Relaxed point defects in K3NaSe2O8 (C2/c)

Each is one defect in a periodic cell, named by the atoms that it adds and removes. Nearby atoms may have rearranged, and its site needn't be the most stable one. Unless it was free, the lattice is the bulk crystal's, which may come from another functional.

Ba in place of one K atom (BaK17Na6O48Se12, charge +1), loosely relaxed in r2SCAN:
84
Lattice="-10.0991 0 -0.0142 -5.0495 -8.788 -0.0071 0.0211 0 15.0005" pbc="T T T"
K -8.426 -8.677 1.221
K -3.285 -5.697 1.231
K -8.341 -2.864 1.226
O -5.872 -7.07 1.324
O -10.942 -4.065 1.252
O -5.981 -1.166 1.285
O -8.203 -5.723 1.434
O -3.162 -2.722 1.398
O -13.349 -8.591 1.456
O -10.987 -7.297 1.708
O -5.874 -4.396 1.727
O -0.828 -1.414 1.741
Se -11.795 -8.699 2.049
Se -1.641 -2.836 2.044
Se -6.672 -5.803 2.058
O -11.8 -3.15 3.637
Ba -5.05 -8.515 3.747
O -6.701 -6.144 3.67
K -10.094 -5.56 3.728
K -5.033 -2.631 3.737
O -6.838 -0.224 3.666
O -13.466 -6.156 3.8
O -8.393 -3.143 3.821
O -3.176 -0.229 3.814
Se -8.37 -8.698 5.413
Se -3.402 -5.808 5.424
Se -8.437 -2.836 5.43
O -9.192 -7.299 5.728
O -4.203 -4.399 5.749
O -9.243 -1.412 5.744
O -6.832 -8.58 6.045
O -11.972 -5.725 6.037
O -6.911 -2.727 6.066
K -11.749 -8.679 6.244
O -4.204 -7.071 6.161
O -9.234 -4.063 6.212
O -4.101 -1.166 6.173
K -6.793 -5.694 6.252
K -1.735 -2.865 6.25
Na -10.082 -5.856 7.505
Na -5.031 -2.925 7.507
Na -10.081 -0.001 7.565
O -10.934 -7.627 8.729
O -5.888 -4.703 8.738
O -10.948 -1.781 8.722
K -13.405 -5.987 8.783
K -8.352 -3.05 8.797
K -3.298 -0.12 8.797
O -8.199 -6.044 8.86
O -3.161 -3.123 8.863
O -8.196 -0.182 8.87
O -5.874 -7.347 9.223
O -10.933 -4.427 9.19
O -5.866 -1.485 9.193
Se -6.682 -5.934 9.527
Se -11.741 -3.016 9.508
Se -6.673 -0.075 9.523
O -11.796 -8.525 11.113
O -6.772 -5.583 11.122
O -1.721 -2.668 11.118
K -10.078 -6.139 11.233
K -5.032 -3.213 11.238
K -10.082 -0.296 11.237
O -8.35 -8.523 11.353
O -3.296 -5.592 11.36
O -8.346 -2.667 11.36
Se -13.481 -5.939 12.941
Se -8.422 -3.016 12.956
Se -3.385 -0.079 12.956
O -14.286 -7.354 13.251
O -9.229 -4.428 13.274
O -4.195 -1.489 13.276
O -11.963 -6.045 13.607
O -6.902 -3.124 13.614
O -1.867 -0.187 13.619
O -9.227 -7.631 13.734
K -6.756 -5.991 13.683
O -4.178 -4.708 13.743
K -11.812 -3.057 13.666
O -9.214 -1.782 13.744
K -6.763 -0.122 13.679
Na -10.079 -0.014 14.919
Na -10.077 -5.859 14.959
Na -5.028 -2.924 14.964

Ba in place of one K atom (BaK17Na6O48Se12, charge -1), relaxed in r2SCAN:
84
Lattice="-10.0991 0 -0.0142 -5.0495 -8.788 -0.0071 0.0211 0 15.0005" pbc="T T T"
Na -10.095 -5.85 -0.005
Na -5.047 -2.913 0.001
K -8.434 -8.658 1.239
K -3.277 -5.689 1.229
O -10.926 -4.061 1.226
K -8.328 -2.846 1.249
O -5.855 -7.068 1.296
O -5.957 -1.187 1.315
O -13.343 -8.582 1.352
O -8.22 -5.738 1.406
O -3.164 -2.722 1.356
O -10.926 -7.267 1.713
O -5.839 -4.364 1.701
O -10.89 -1.39 1.731
Se -1.635 -2.829 2.048
Se -11.799 -8.685 2.065
Se -6.665 -5.791 2.064
O -11.82 -3.208 3.645
Ba -4.974 -8.499 3.72
O -6.684 -6.212 3.689
K -10.078 -5.559 3.729
K -5.039 -2.634 3.733
O -7.009 -0.29 3.69
O -13.449 -6.149 3.781
O -8.376 -3.208 3.83
O -3.266 -0.276 3.809
Se -8.376 -8.703 5.418
Se -3.382 -5.784 5.426
Se -8.426 -2.839 5.442
O -9.193 -7.284 5.777
O -4.205 -4.367 5.798
O -9.269 -1.409 5.762
O -6.798 -8.599 6.015
O -11.935 -5.719 6.081
O -6.891 -2.725 6.117
K -11.735 -8.67 6.239
O -4.194 -7.078 6.167
K -6.773 -5.696 6.239
K -1.721 -2.854 6.239
O -4.099 -1.168 6.241
O -9.225 -4.077 6.253
Na -10.063 -5.859 7.488
Na -5.017 -2.923 7.496
Na -10.068 -0.006 7.526
K -13.399 -5.977 8.724
O -10.933 -7.615 8.785
O -5.884 -4.694 8.783
K -8.342 -3.045 8.755
O -10.944 -1.766 8.763
K -3.296 -0.113 8.757
O -8.202 -6.041 8.908
O -3.161 -3.116 8.909
O -8.201 -0.177 8.911
O -5.867 -7.354 9.232
O -10.92 -4.424 9.215
O -5.861 -1.487 9.226
Se -11.731 -3.013 9.542
Se -6.674 -5.94 9.561
Se -6.673 -0.078 9.564
O -11.794 -8.547 11.165
K -10.083 -6.148 11.244
O -6.746 -5.614 11.167
O -1.7 -2.678 11.161
K -10.077 -0.303 11.236
O -8.361 -8.536 11.315
O -3.288 -5.596 11.312
K -5.033 -3.218 11.251
O -8.34 -2.685 11.322
Se -13.478 -5.936 12.902
Se -8.421 -3.016 12.928
Se -3.387 -0.076 12.929
O -14.292 -7.349 13.214
O -9.229 -4.431 13.255
O -4.199 -1.486 13.263
O -11.955 -6.036 13.569
O -6.895 -3.109 13.588
O -1.857 -0.177 13.58
O -9.224 -7.614 13.694
K -6.752 -5.977 13.749
O -4.175 -4.69 13.689
K -11.813 -3.047 13.718
O -9.219 -1.77 13.695
K -6.767 -0.109 13.757
Na 0.016 0 14.947

Ba in place of one K atom (BaK17Na6O48Se12, atomic moments summing to 0.7 μB), relaxed in r2SCAN:
84
Lattice="-10.0991 0 -0.0142 -5.0495 -8.788 -0.0071 0.0211 0 15.0005" pbc="T T T"
K -8.432 -8.67 1.228
K -3.293 -5.693 1.236
O -10.946 -4.07 1.231
K -8.347 -2.859 1.235
O -5.876 -7.075 1.313
O -5.977 -1.171 1.272
O -13.362 -8.592 1.432
O -8.225 -5.732 1.417
O -3.175 -2.723 1.376
O -10.974 -7.287 1.697
O -5.87 -4.376 1.696
O -0.817 -1.406 1.737
Se -11.799 -8.696 2.046
Se -1.647 -2.837 2.043
Se -6.679 -5.793 2.057
O -11.813 -3.183 3.639
Ba -5.05 -8.503 3.742
O -6.698 -6.156 3.68
K -10.092 -5.561 3.727
K -5.033 -2.636 3.735
O -6.86 -0.245 3.669
O -13.473 -6.169 3.792
O -8.384 -3.164 3.824
O -3.16 -0.243 3.812
Se -8.37 -8.698 5.418
Se -3.398 -5.802 5.426
Se -8.435 -2.834 5.437
O -9.203 -7.291 5.746
O -9.257 -1.403 5.748
O -4.204 -4.383 5.774
O -6.824 -8.579 6.068
O -11.954 -5.728 6.054
O -6.905 -2.721 6.094
K -11.745 -8.672 6.236
O -4.207 -7.077 6.174
K -6.786 -5.692 6.248
O -9.236 -4.067 6.232
K -1.733 -2.863 6.242
O -4.107 -1.176 6.188
Na -10.074 -5.859 7.489
Na -5.025 -2.927 7.497
Na -10.071 -0.004 7.551
K -13.403 -5.981 8.748
O -10.942 -1.775 8.746
O -10.932 -7.621 8.753
O -5.885 -4.698 8.766
K -8.346 -3.047 8.773
K -3.293 -0.117 8.767
O -8.2 -6.044 8.881
O -3.158 -3.118 8.885
O -8.195 -0.18 8.895
O -5.869 -7.349 9.241
O -10.926 -4.427 9.204
O -5.861 -1.486 9.207
Se -6.681 -5.936 9.547
Se -11.734 -3.015 9.526
Se -6.668 -0.077 9.541
O -11.787 -8.535 11.136
O -6.771 -5.591 11.146
O -1.712 -2.675 11.141
K -10.077 -6.145 11.233
K -5.03 -3.218 11.239
K -10.082 -0.302 11.236
O -8.352 -8.531 11.329
O -3.295 -5.598 11.335
O -8.349 -2.672 11.339
Se -13.481 -5.94 12.92
Se -8.426 -3.014 12.939
Se -3.386 -0.077 12.937
O -14.29 -7.354 13.232
O -9.234 -4.426 13.259
O -4.197 -1.486 13.261
O -11.962 -6.044 13.585
O -6.903 -3.119 13.594
O -1.865 -0.184 13.597
O -9.227 -7.622 13.706
K -6.758 -5.983 13.72
O -4.179 -4.702 13.713
K -11.815 -3.052 13.694
O -9.217 -1.775 13.719
K -6.765 -0.117 13.711
Na 0.014 -0.006 14.941
Na -10.081 -5.856 14.969
Na -5.031 -2.922 14.972
